Relaxed structures: Fm-3m SrF2(110) on Im-3 IrP3(110)

2 cells of SrF2(110) on 1 of IrP3(110), with [1-12] along [1-1-1]; the film is strained by −1.8% and −1.8% in the plane and +1.6% along its normal. The learned potential PET-MAD placed the film on the substrate, for up to three pairs of terminations. DFT then relaxed up to 6 Å on each side of the interface, with the rest of the substrate held and the rest of the film rigid, and the same atoms of each slab alone.

The interface (36 F, 16 Ir, 48 P and 18 Sr atoms), relaxed in r2SCAN+rVV10:
118
Lattice="6.9451 0 0 -2.315 6.5479 0 0 0 56" pbc="T T F"
Ir 3.526 0.059 7.567
P 2.428 1.898 8.106
P 4.025 3.401 8.18
P 0.107 4.897 8.498
P 4.697 0.246 9.383
P 5.781 2.177 9.375
P -1.263 5.834 10.036
Ir 1.156 1.664 10.093
Ir 3.528 4.891 10.133
P 1.376 3.976 10.172
P 3.256 1.212 10.99
P 4.554 3.036 11.042
P 0.049 4.879 11.73
P 0.033 1.418 12.159
P 3.316 6.042 12.161
Ir 3.473 0 12.97
Ir -1.157 3.274 12.97
P 1.318 0.499 13.759
P 4.599 5.139 13.759
P 4.599 1.659 14.191
P 0.031 3.523 14.979
P 1.318 5.344 14.979
P 5.949 0.705 15.843
Ir 1.157 1.637 15.806
P 3.312 2.569 15.768
Ir 3.473 4.911 15.806
P -1.318 4.478 16.632
P -0.031 6.298 16.632
P 4.661 1.615 17.421
P 0.997 2.775 17.853
P 2.346 4.683 17.853
Ir 3.473 0 18.641
Ir -1.157 3.274 18.641
P 2.284 1.865 19.43
P 3.633 3.773 19.43
P -0.031 4.933 19.862
P 4.661 0.249 20.65
P 5.949 2.07 20.65
P -1.318 5.843 21.439
Ir 1.157 1.637 21.476
P 1.318 3.979 21.514
Ir 3.473 4.911 21.476
P 3.312 1.204 22.303
P 4.599 3.025 22.303
P 0.031 4.889 23.091
P 0.031 1.409 23.523
P 3.312 6.049 23.523
Ir 5.785 3.266 24.319
Ir 1.155 6.545 24.297
P 1.319 0.494 25.124
P 4.6 5.144 25.124
P 4.58 1.671 25.547
P 1.328 5.293 26.238
P 0.025 3.464 26.322
P 3.318 2.624 27.139
P 5.914 0.774 27.247
Ir 1.178 1.637 27.187
Ir 3.434 4.966 27.17
P 0.121 6.163 27.92
P -1.351 4.471 28.003
P 4.638 1.783 28.826
P 0.975 2.929 29.146
P 1.862 4.977 29.076
Ir -1.109 3.359 29.906
F 4.364 4.121 31.556
Sr 6.53 0.074 31.87
F -0.476 2.582 31.882
F 1.827 0.907 32.034
Sr 1.999 3.316 31.992
F 2.115 5.664 32.276
Sr 3.055 0.056 33.95
F -1.643 5.77 33.915
F 5.444 0.938 33.956
F 3.102 2.555 33.997
Sr 5.385 3.353 33.99
F 0.736 4.089 33.998
Sr 6.519 0.077 36.024
F 1.9 0.875 36.024
F 4.228 4.163 36.045
F 1.88 5.813 36.034
F -0.439 2.543 36.056
Sr 1.897 3.345 36.053
Sr 3.049 0.073 38.105
F 5.379 0.882 38.104
F 3.035 2.54 38.104
Sr 5.364 3.347 38.105
F 0.749 4.156 38.104
F -1.595 5.814 38.104
Sr 6.521 0.073 40.179
F 1.906 0.882 40.178
F -0.438 2.54 40.179
Sr 1.891 3.347 40.179
F 4.221 4.156 40.178
F 1.877 5.814 40.179
Sr 3.049 0.073 42.253
F 5.379 0.882 42.253
F 3.035 2.54 42.253
Sr 5.364 3.347 42.253
F 0.749 4.156 42.253
F -1.595 5.814 42.253
Sr 6.522 0.073 44.307
F 1.913 0.877 44.338
F -0.438 2.541 44.338
Sr 1.892 3.347 44.307
F 4.228 4.151 44.338
F 1.877 5.815 44.338
F 5.38 0.881 46.377
F 3.036 2.54 46.375
F 0.75 4.155 46.377
F -1.594 5.814 46.375
Sr 3.049 0.072 46.456
Sr 5.364 3.346 46.456
Sr 6.523 0.071 48.328
Sr 1.893 3.345 48.328
F 1.852 0.919 48.46
F -0.373 2.494 48.459
F 4.167 4.193 48.46
F 1.942 5.768 48.459

The strained slab of Fm-3m SrF2(110) alone (36 F and 18 Sr atoms), relaxed in r2SCAN+rVV10:
54
Lattice="6.9451 0 0 -2.315 6.5479 0 0 0 30.24" pbc="T T F"
F 1.84 0.921 6.837
F -0.386 2.495 6.84
F 4.155 4.195 6.839
F 1.93 5.769 6.841
Sr 6.511 0.072 6.972
Sr 1.882 3.345 6.973
Sr 3.039 0.073 8.839
Sr 5.353 3.346 8.84
F 5.37 0.881 8.921
F 3.026 2.538 8.923
F 0.739 4.154 8.923
F -1.602 5.813 8.924
Sr 6.512 0.074 10.994
F 1.899 0.878 10.964
F -0.449 2.543 10.964
Sr 1.881 3.345 10.995
F 4.216 4.154 10.965
F 1.866 5.819 10.963
Sr 3.039 0.074 13.047
F 5.369 0.883 13.046
F 3.025 2.541 13.047
Sr 5.354 3.348 13.047
F 0.739 4.157 13.046
F -1.605 5.815 13.047
Sr 6.511 0.074 15.122
F 1.896 0.883 15.121
F -0.448 2.541 15.121
Sr 1.881 3.348 15.122
F 4.211 4.157 15.121
F 1.867 5.815 15.121
Sr 3.039 0.074 17.196
F 5.369 0.883 17.195
F 3.025 2.541 17.195
Sr 5.354 3.348 17.196
F 0.739 4.157 17.195
F -1.605 5.815 17.195
Sr 6.512 0.074 19.249
Sr 1.882 3.348 19.249
F 1.903 0.878 19.28
F -0.448 2.542 19.28
F 4.218 4.152 19.28
F 1.867 5.816 19.28
F 5.37 0.881 21.32
F 3.026 2.54 21.318
F 0.74 4.155 21.32
F -1.604 5.814 21.318
Sr 3.039 0.072 21.399
Sr 5.354 3.346 21.399
Sr 6.513 0.071 23.271
Sr 1.883 3.345 23.271
F 1.842 0.92 23.403
F -0.383 2.494 23.402
F 4.157 4.194 23.403
F 1.932 5.768 23.402
